Relaxed structures: Fm-3m Pt(111) on Cmcm NbB(010)

11 cells of Pt(111) on 7 of NbB(010), with [21-3] along [201]; the film is strained by +2.6% and −3.6% in the plane and +0.8% along its normal. The learned potential PET-MAD placed the film on the substrate, for up to three pairs of terminations. DFT then relaxed up to 6 Å on each side of the interface, with the rest of the substrate held and the rest of the film rigid, and the same atoms of each slab alone.

The interface (B42Nb42Pt66), relaxed in r2SCAN+rVV10:
150
Lattice="3.1642 6.5845 0 -9.4926 3.2922 0 0 0 38.4" pbc="T T F"
Nb -8.705 3.291 6.716
Nb -5.54 3.291 6.716
Nb -2.376 3.291 6.716
Nb 0.788 3.291 6.716
Nb -5.54 6.583 6.716
Nb -2.376 6.583 6.716
Nb 0.788 6.583 6.716
B -3.958 1.641 7.453
B -0.794 1.641 7.453
B -7.122 4.934 7.453
B -3.958 4.934 7.453
B -0.794 4.934 7.453
B 2.37 4.934 7.453
B -3.958 8.226 7.453
B -2.375 1.645 8.437
B 0.789 1.645 8.437
B -5.539 4.937 8.437
B -2.375 4.937 8.437
B 0.789 4.937 8.437
B -5.539 8.229 8.437
B -2.375 8.229 8.437
Nb -7.119 3.29 9.197
Nb -3.954 3.29 9.197
Nb -0.79 3.29 9.197
Nb -7.119 6.582 9.197
Nb -3.954 6.582 9.197
Nb -0.79 6.582 9.197
Nb 2.374 6.582 9.197
Nb -2.373 1.647 11.014
Nb 0.791 1.647 11.014
Nb -5.537 4.939 11.014
Nb -2.373 4.939 11.014
Nb 0.791 4.939 11.014
Nb -5.537 8.231 11.014
Nb -2.373 8.231 11.014
B -7.12 3.292 11.768
B -3.955 3.292 11.768
B -0.791 3.292 11.768
B -7.119 6.584 11.768
B -3.955 6.584 11.768
B -0.791 6.584 11.768
B 2.373 6.584 11.768
B -8.702 3.292 12.794
B -5.537 3.292 12.794
B -2.373 3.292 12.794
B 0.791 3.292 12.794
B -5.537 6.584 12.794
B -2.373 6.584 12.794
B 0.791 6.584 12.794
Nb -3.955 1.646 13.537
Nb -0.791 1.647 13.536
Nb -7.119 4.938 13.535
Nb -3.954 4.939 13.537
Nb -0.792 4.937 13.539
Nb 2.373 4.939 13.535
Nb -3.954 8.232 13.537
Nb -8.699 3.3 15.384
Nb -5.534 3.3 15.383
Nb -2.377 3.289 15.392
Nb 0.786 3.282 15.388
Nb -5.533 6.597 15.373
Nb -2.372 6.583 15.387
Nb 0.786 6.572 15.377
B 2.372 4.936 16.138
B -3.957 1.649 16.164
B -0.789 1.621 16.164
B -3.953 4.94 16.172
B -0.792 4.91 16.184
B -7.121 4.959 16.159
B -3.955 8.263 16.169
B -2.366 1.62 17.072
B -8.701 4.935 17.097
B -2.369 4.933 17.131
B 0.797 4.909 17.078
B -5.541 4.964 17.068
B -2.38 8.243 17.1
B -5.544 8.258 17.07
Nb -3.973 6.618 17.942
Nb -0.772 6.575 17.942
Nb -0.838 3.213 18.023
Nb -3.963 3.29 18.003
Nb -7.069 3.362 18.019
Nb 2.351 6.527 18.025
Nb -7.091 6.624 18.02
Pt -2.476 5.175 19.704
Pt -2.272 7.91 19.788
Pt -2.758 2.555 20.244
Pt -0.502 1.107 20.314
Pt -7.832 2.719 20.338
Pt -5.167 3.945 20.258
Pt -7.442 5.397 20.284
Pt 0.202 6.451 20.271
Pt -4.953 6.616 20.264
Pt -7.126 8.187 20.253
Pt -0.111 3.777 20.376
Pt -1.603 6.454 22.348
Pt -4.464 2.538 22.511
Pt -1.848 3.806 22.53
Pt -4.136 5.247 22.492
Pt -3.847 7.931 22.522
Pt -2.145 1.121 22.612
Pt 0.482 2.316 22.65
Pt -6.735 4.045 22.619
Pt -6.45 6.765 22.632
Pt -6.171 9.485 22.639
Pt 0.753 5.022 22.652
Pt -6.08 2.64 24.846
Pt -3.499 3.84 24.808
Pt -0.934 5.066 24.814
Pt -3.199 6.533 24.788
Pt -0.646 7.731 24.797
Pt -1.204 2.375 24.865
Pt 1.402 3.578 24.896
Pt -8.378 4.17 24.876
Pt -5.772 5.342 24.853
Pt 1.684 6.268 24.891
Pt -5.485 8.046 24.854
Pt -0.552 0.954 27.096
Pt -2.853 2.45 27.096
Pt -7.743 2.75 27.096
Pt -0.264 3.647 27.096
Pt -5.154 3.947 27.096
Pt 2.325 4.845 27.096
Pt -2.565 5.144 27.096
Pt -7.455 5.443 27.096
Pt 0.024 6.341 27.096
Pt -4.866 6.64 27.096
Pt -2.277 7.838 27.096
Pt -2.17 1.036 29.359
Pt 0.418 2.233 29.359
Pt -4.472 2.533 29.359
Pt -1.883 3.73 29.359
Pt -6.773 4.029 29.359
Pt 0.706 4.927 29.359
Pt -4.184 5.226 29.359
Pt -1.595 6.423 29.359
Pt -6.485 6.723 29.359
Pt -3.896 7.92 29.359
Pt -6.197 9.416 29.359
Pt -1.204 2.321 31.663
Pt -6.095 2.62 31.663
Pt 1.384 3.518 31.663
Pt -3.506 3.817 31.663
Pt -8.396 4.117 31.663
Pt -0.917 5.015 31.663
Pt -5.807 5.314 31.663
Pt 1.672 6.212 31.663
Pt -3.218 6.511 31.663
Pt -0.629 7.708 31.663
Pt -5.519 8.008 31.663

The strained slab of Fm-3m Pt(111) alone (Pt66), relaxed in r2SCAN+rVV10:
66
Lattice="3.1642 6.5845 0 -9.4926 3.2922 0 0 0 25.6" pbc="T T F"
Pt -0.543 1.036 7.174
Pt -2.844 2.533 7.174
Pt -7.734 2.832 7.175
Pt -0.255 3.73 7.174
Pt -5.145 4.029 7.175
Pt 2.334 4.927 7.175
Pt -2.556 5.227 7.174
Pt -7.446 5.526 7.174
Pt 0.033 6.424 7.174
Pt -4.858 6.723 7.175
Pt -2.268 7.92 7.174
Pt -2.137 1.065 9.457
Pt 0.452 2.263 9.457
Pt -4.438 2.562 9.457
Pt -1.849 3.759 9.457
Pt -6.739 4.059 9.457
Pt 0.739 4.956 9.457
Pt -4.15 5.256 9.457
Pt -1.562 6.453 9.457
Pt -6.452 6.752 9.457
Pt -3.863 7.95 9.457
Pt -6.164 9.446 9.457
Pt -1.168 2.334 11.694
Pt -6.058 2.634 11.694
Pt 1.421 3.531 11.694
Pt -3.469 3.831 11.694
Pt -8.359 4.13 11.694
Pt -0.88 5.028 11.694
Pt -5.77 5.327 11.694
Pt 1.709 6.225 11.694
Pt -3.181 6.524 11.694
Pt -0.592 7.721 11.694
Pt -5.482 8.021 11.694
Pt -0.495 0.916 13.93
Pt -2.796 2.412 13.93
Pt -7.686 2.711 13.93
Pt -0.207 3.609 13.93
Pt -5.097 3.908 13.93
Pt -2.508 5.106 13.93
Pt -7.399 5.405 13.93
Pt 0.08 6.303 13.93
Pt -4.81 6.602 13.93
Pt -2.221 7.799 13.93
Pt -7.111 8.099 13.93
Pt -2.114 0.998 16.193
Pt 0.475 2.195 16.193
Pt -4.415 2.494 16.193
Pt -1.826 3.692 16.193
Pt -6.716 3.991 16.193
Pt 0.763 4.889 16.193
Pt -4.127 5.188 16.193
Pt -1.538 6.385 16.193
Pt -6.428 6.685 16.193
Pt -3.84 7.882 16.193
Pt -6.141 9.378 16.193
Pt -1.148 2.283 18.497
Pt -6.038 2.582 18.497
Pt 1.441 3.48 18.497
Pt -3.449 3.779 18.497
Pt -8.339 4.079 18.497
Pt -0.86 4.976 18.497
Pt -5.75 5.276 18.497
Pt 1.729 6.174 18.497
Pt -3.161 6.473 18.497
Pt -0.572 7.67 18.497
Pt -5.463 7.969 18.497
